Relaxed structures: I4/m Nb5Se4(110) on Pnma NiSi(001)

3 cells of Nb5Se4(110) on 4 of NiSi(001), with [1-1-3] along [1-20]; the film is strained by −1.1% and −5.0% in the plane and +2.3% along its normal. The learned potential PET-MAD placed the film on the substrate, for up to three pairs of terminations. DFT then relaxed up to 6 Å on each side of the interface, with the rest of the substrate held and the rest of the film rigid, and the same atoms of each slab alone.

The interface (30 Nb, 40 Ni, 24 Se and 40 Si atoms), relaxed in r2SCAN+rVV10:
134
Lattice="6.657 5.109 0 -6.657 5.109 0 0 0 40.32" pbc="T T F"
Si -0.831 0.936 6.833
Si -4.159 6.045 6.833
Si -0.831 6.045 6.833
Si 2.498 6.045 6.833
Ni -2.497 2.421 7.25
Ni 0.832 2.421 7.25
Ni -2.497 7.531 7.25
Ni 0.832 7.531 7.25
Ni -5.824 5.022 7.912
Ni -2.496 5.022 7.912
Ni 0.833 5.022 7.912
Ni 4.161 5.022 7.912
Si -4.161 3.463 8.387
Si -0.832 3.463 8.387
Si 2.496 3.463 8.387
Si -0.832 8.572 8.387
Si 0.832 1.612 9.405
Si -2.496 6.721 9.405
Si 0.832 6.721 9.405
Si 4.161 6.721 9.405
Ni -4.161 5.133 9.96
Ni -0.833 5.133 9.96
Ni 2.496 5.133 9.96
Ni 5.825 5.133 9.96
Ni -0.832 2.599 10.62
Ni 2.496 2.599 10.62
Ni -0.832 7.708 10.62
Ni 2.496 7.708 10.62
Si -2.496 4.193 11.217
Si 0.833 4.193 11.217
Si 4.161 4.193 11.217
Si 0.833 9.302 11.217
Si -0.832 0.914 12.132
Si -4.161 6.023 12.132
Si -0.832 6.023 12.132
Si 2.496 6.023 12.132
Ni -2.496 2.513 12.72
Ni 0.832 2.513 12.72
Ni -2.496 7.622 12.72
Ni 0.832 7.622 12.72
Ni -5.825 5.068 13.402
Ni -2.496 5.068 13.402
Ni 0.832 5.068 13.402
Ni 4.161 5.068 13.402
Si -4.161 3.469 13.991
Si -0.832 3.469 13.991
Si 2.496 3.469 13.991
Si -0.832 8.578 13.991
Si 0.82 1.638 14.914
Si -2.487 6.738 14.922
Si 0.836 6.733 14.911
Si 4.154 6.733 14.918
Ni -0.82 5.139 15.523
Ni 2.497 5.142 15.52
Ni 5.83 5.136 15.522
Ni -4.178 5.159 15.488
Ni -0.845 2.566 16.166
Ni 2.495 2.639 16.152
Ni -0.814 7.661 16.178
Ni 2.486 7.695 16.156
Si -2.507 4.161 16.721
Si 0.826 4.18 16.785
Si 4.185 4.15 16.768
Si 0.821 9.243 16.784
Si -4.069 6.174 17.671
Si -0.846 0.814 17.791
Si -0.816 5.878 17.823
Si 2.437 6.203 17.814
Ni -2.357 2.49 18.239
Ni 0.624 2.483 18.268
Ni -2.156 7.635 18.366
Ni 0.54 7.584 18.439
Ni -5.567 5.068 18.844
Ni -2.657 4.971 18.87
Ni 3.957 4.966 18.918
Ni 1.003 4.952 18.988
Si 2.528 3.182 19.145
Si -4.211 3.29 19.262
Si -0.857 3.702 19.522
Si -0.763 9.132 19.565
Nb 1.008 3.103 21.249
Se 3.123 4.745 21.422
Se -3.709 6.381 21.44
Nb -5.664 4.559 21.493
Nb 1.054 6.41 21.489
Se -3.529 2.981 21.601
Se -0.701 1.297 22.238
Se -0.758 4.745 22.314
Se -0.785 8.031 22.311
Nb 3.576 3.008 23.395
Nb -3.058 4.725 23.48
Nb 3.622 6.34 23.472
Nb 1.469 1.293 23.877
Nb 1.468 4.706 23.89
Nb 1.495 8.076 23.887
Nb -0.639 2.998 24.372
Nb 6.021 4.677 24.378
Nb -0.658 6.4 24.427
Se -2.938 2.991 25.505
Se 3.716 4.678 25.512
Se -2.965 6.411 25.512
Nb 1.877 2.988 26.253
Nb -4.78 4.691 26.253
Nb 1.877 6.394 26.253
Se -0.147 1.291 26.366
Se -0.147 4.697 26.366
Se -0.147 8.103 26.366
Se 3.043 2.978 28.602
Se -3.614 4.681 28.602
Se 3.043 6.384 28.602
Nb 1.02 1.278 28.723
Nb 1.02 4.684 28.723
Nb 1.02 8.09 28.723
Se -0.803 2.98 29.453
Se 5.854 4.683 29.453
Se -0.803 6.386 29.453
Nb -3.088 2.978 30.599
Nb 3.569 4.681 30.599
Nb -3.088 6.384 30.599
Nb 1.423 2.982 30.996
Nb -5.234 4.685 30.996
Nb 1.423 6.388 30.996
Nb -0.743 1.275 31.586
Nb -0.743 4.681 31.586
Nb -0.743 8.087 31.586
Se 3.597 2.978 32.716
Se -3.06 4.681 32.716
Se 3.597 6.384 32.716
Nb 1.69 4.682 33.127
Nb -4.967 6.385 33.127
Nb 1.69 8.088 33.127
Se -0.247 2.977 33.653
Se -0.247 6.383 33.653
Se -0.247 9.789 33.653

The strained slab of I4/m Nb5Se4(110) alone (30 Nb and 24 Se atoms), relaxed in r2SCAN+rVV10:
54
Lattice="6.657 5.109 0 -6.657 5.109 0 0 0 25.6" pbc="T T F"
Se -3.417 3.001 6.512
Se 3.244 4.703 6.509
Se -3.415 6.41 6.509
Nb 1.351 3.003 7.238
Nb -5.302 4.707 7.236
Nb 1.354 6.404 7.235
Se -0.643 1.299 7.64
Se -0.644 4.705 7.639
Se -0.639 8.111 7.637
Nb 3.599 3.003 8.649
Nb -3.063 4.711 8.651
Nb 3.596 6.399 8.651
Nb 1.444 1.298 9.401
Nb 1.444 4.703 9.399
Nb 1.445 8.11 9.399
Nb -0.664 3.002 9.754
Nb 5.99 4.703 9.751
Nb -0.665 6.41 9.754
Se -2.976 3 10.861
Se 3.682 4.703 10.864
Se -2.975 6.406 10.864
Nb 1.898 2.999 11.677
Nb -4.759 4.702 11.677
Nb 1.898 6.405 11.677
Se -0.126 1.303 11.791
Se -0.126 4.709 11.791
Se -0.127 8.115 11.791
Se 3.064 2.989 14.027
Se -3.593 4.692 14.027
Se 3.064 6.395 14.027
Nb 1.041 1.29 14.148
Nb 1.041 4.696 14.148
Nb 1.041 8.102 14.148
Se -0.782 2.991 14.877
Se 5.875 4.694 14.877
Se -0.782 6.397 14.877
Nb -3.067 2.99 16.023
Nb 3.59 4.693 16.023
Nb -3.067 6.396 16.023
Nb 1.444 2.994 16.421
Nb -5.213 4.697 16.421
Nb 1.444 6.4 16.421
Nb -0.722 1.287 17.011
Nb -0.722 4.693 17.011
Nb -0.722 8.099 17.011
Se 3.618 2.989 18.14
Se -3.039 4.692 18.14
Se 3.618 6.395 18.14
Nb 1.711 4.694 18.552
Nb -4.946 6.397 18.552
Nb 1.711 8.1 18.552
Se -0.226 2.988 19.077
Se -0.226 6.394 19.077
Se -0.226 9.8 19.077
